Relaxed crystal structures

BiTeI (P3m1), relaxed in HSE06+D3:
{"group": "P3m1", "cell": {"a": 4.285, "c": 6.71}, "sites": [["Bi", "1a", 0, 0, 0], ["Te", "1b", "1/3", "2/3", 0.2526], ["I", "1c", "2/3", "1/3", 0.688]]}

CaMg2Bi2 (P-3m1), relaxed in HSE06+D3:
{"group": "P-3m1", "cell": {"a": 4.654, "c": 7.507}, "sites": [["Ca", "1a", 0, 0, 0], ["Mg", "2d", "1/3", "2/3", 0.6285], ["Bi", "2d", "1/3", "2/3", 0.239]]}

CaMgZnBi2 (P3m1), relaxed in HSE06+D3:
{"group": "P3m1", "cell": {"a": 4.556, "c": 7.469}, "sites": [["Ca", "1a", 0, 0, 0], ["Mg", "1b", "1/3", "2/3", 0.624], ["Zn", "1c", "2/3", "1/3", 0.3768], ["Bi", "1b", "1/3", "2/3", 0.2439], ["Bi", "1c", "2/3", "1/3", 0.7583]]}

SrMgZnBi2 (P3m1), relaxed in HSE06+D3:
{"group": "P3m1", "cell": {"a": 4.619, "c": 7.748}, "sites": [["Sr", "1a", 0, 0, 0], ["Mg", "1b", "1/3", "2/3", 0.6217], ["Zn", "1c", "2/3", "1/3", 0.376], ["Bi", "1b", "1/3", "2/3", 0.2554], ["Bi", "1c", "2/3", "1/3", 0.7439]]}

BaMgZnBi2 (P3m1), relaxed in HSE06+D3:
{"group": "P3m1", "cell": {"a": 4.683, "c": 8.044}, "sites": [["Ba", "1a", 0, 0, 0], ["Mg", "1b", "1/3", "2/3", 0.6182], ["Zn", "1c", "2/3", "1/3", 0.3762], ["Bi", "1b", "1/3", "2/3", 0.265], ["Bi", "1c", "2/3", "1/3", 0.7301]]}

Mg3BiSb (P3m1), relaxed in HSE06+D3:
{"group": "P3m1", "cell": {"a": 4.521, "c": 7.129}, "sites": [["Mg", "1a", 0, 0, 0], ["Mg", "1b", "1/3", "2/3", 0.6403], ["Mg", "1c", "2/3", "1/3", 0.3784], ["Bi", "1b", "1/3", "2/3", 0.2256], ["Sb", "1c", "2/3", "1/3", 0.7813]]}

Mg5ZnBi4 (P3m1), relaxed in HSE06+D3:
{"group": "P3m1", "cell": {"a": 4.519, "c": 14.36}, "sites": [["Mg", "1a", 0, 0, 0], ["Mg", "1a", 0, 0, 0.4976], ["Bi", "1b", "1/3", "2/3", 0.1121], ["Zn", "1c", "2/3", "1/3", 0.1908], ["Mg", "1b", "1/3", "2/3", 0.3107], ["Bi", "1c", "2/3", "1/3", 0.3895], ["Bi", "1b", "1/3", "2/3", 0.6085], ["Mg", "1c", "2/3", "1/3", 0.6857], ["Mg", "1b", "1/3", "2/3", 0.8137], ["Bi", "1c", "2/3", "1/3", 0.8914]]}

Mg3Bi2 (P-3m1), relaxed in HSE06+D3:
{"group": "P-3m1", "cell": {"a": 4.567, "c": 7.201}, "sites": [["Mg", "1a", 0, 0, 0], ["Mg", "2d", "1/3", "2/3", 0.6288], ["Bi", "2d", "1/3", "2/3", 0.2196]]}

CaAgBi (P63mc), relaxed in HSE06+D3:
{"group": "P6_3mc", "cell": {"a": 4.769, "c": 7.551}, "sites": [["Ca", "2a", 0, 0, 0], ["Ag", "2b", "1/3", "2/3", 0.3128], ["Bi", "2b", "1/3", "2/3", 0.7148]]}

SrCaAg2Bi2 (P3m1), relaxed in HSE06+D3:
{"group": "P3m1", "cell": {"a": 4.819, "c": 7.731}, "sites": [["Ca", "1a", 0, 0, 0], ["Sr", "1a", 0, 0, 0.5027], ["Ag", "1b", "1/3", "2/3", 0.2926], ["Bi", "1c", "2/3", "1/3", 0.2125], ["Ag", "1c", "2/3", "1/3", 0.8186], ["Bi", "1b", "1/3", "2/3", 0.7254]]}

BaCaAg2Bi2 (P-3m1), relaxed in HSE06+D3:
{"group": "P-3m1", "cell": {"a": 4.85, "c": 8.096}, "sites": [["Ba", "1a", 0, 0, 0], ["Ca", "1b", 0, 0, 0.5], ["Ag", "2d", "1/3", "2/3", 0.3262], ["Bi", "2d", "1/3", "2/3", 0.7402]]}

Mg5ZnBi3Sb (P3m1), relaxed in HSE06+D3:
{"group": "P3m1", "cell": {"a": 4.494, "c": 14.294}, "sites": [["Mg", "1a", 0, 0, 0], ["Mg", "1a", 0, 0, 0.5023], ["Bi", "1b", "1/3", "2/3", 0.1147], ["Zn", "1c", "2/3", "1/3", 0.1938], ["Mg", "1b", "1/3", "2/3", 0.3138], ["Bi", "1c", "2/3", "1/3", 0.3938], ["Bi", "1b", "1/3", "2/3", 0.6149], ["Mg", "1c", "2/3", "1/3", 0.6921], ["Mg", "1b", "1/3", "2/3", 0.8217], ["Sb", "1c", "2/3", "1/3", 0.8934]]}

CaZn2BiSb (P3m1), relaxed in HSE06+D3:
{"group": "P3m1", "cell": {"a": 4.43, "c": 7.347}, "sites": [["Ca", "1a", 0, 0, 0], ["Zn", "1b", "1/3", "2/3", 0.6375], ["Zn", "1c", "2/3", "1/3", 0.3813], ["Bi", "1b", "1/3", "2/3", 0.2545], ["Sb", "1c", "2/3", "1/3", 0.7516]]}
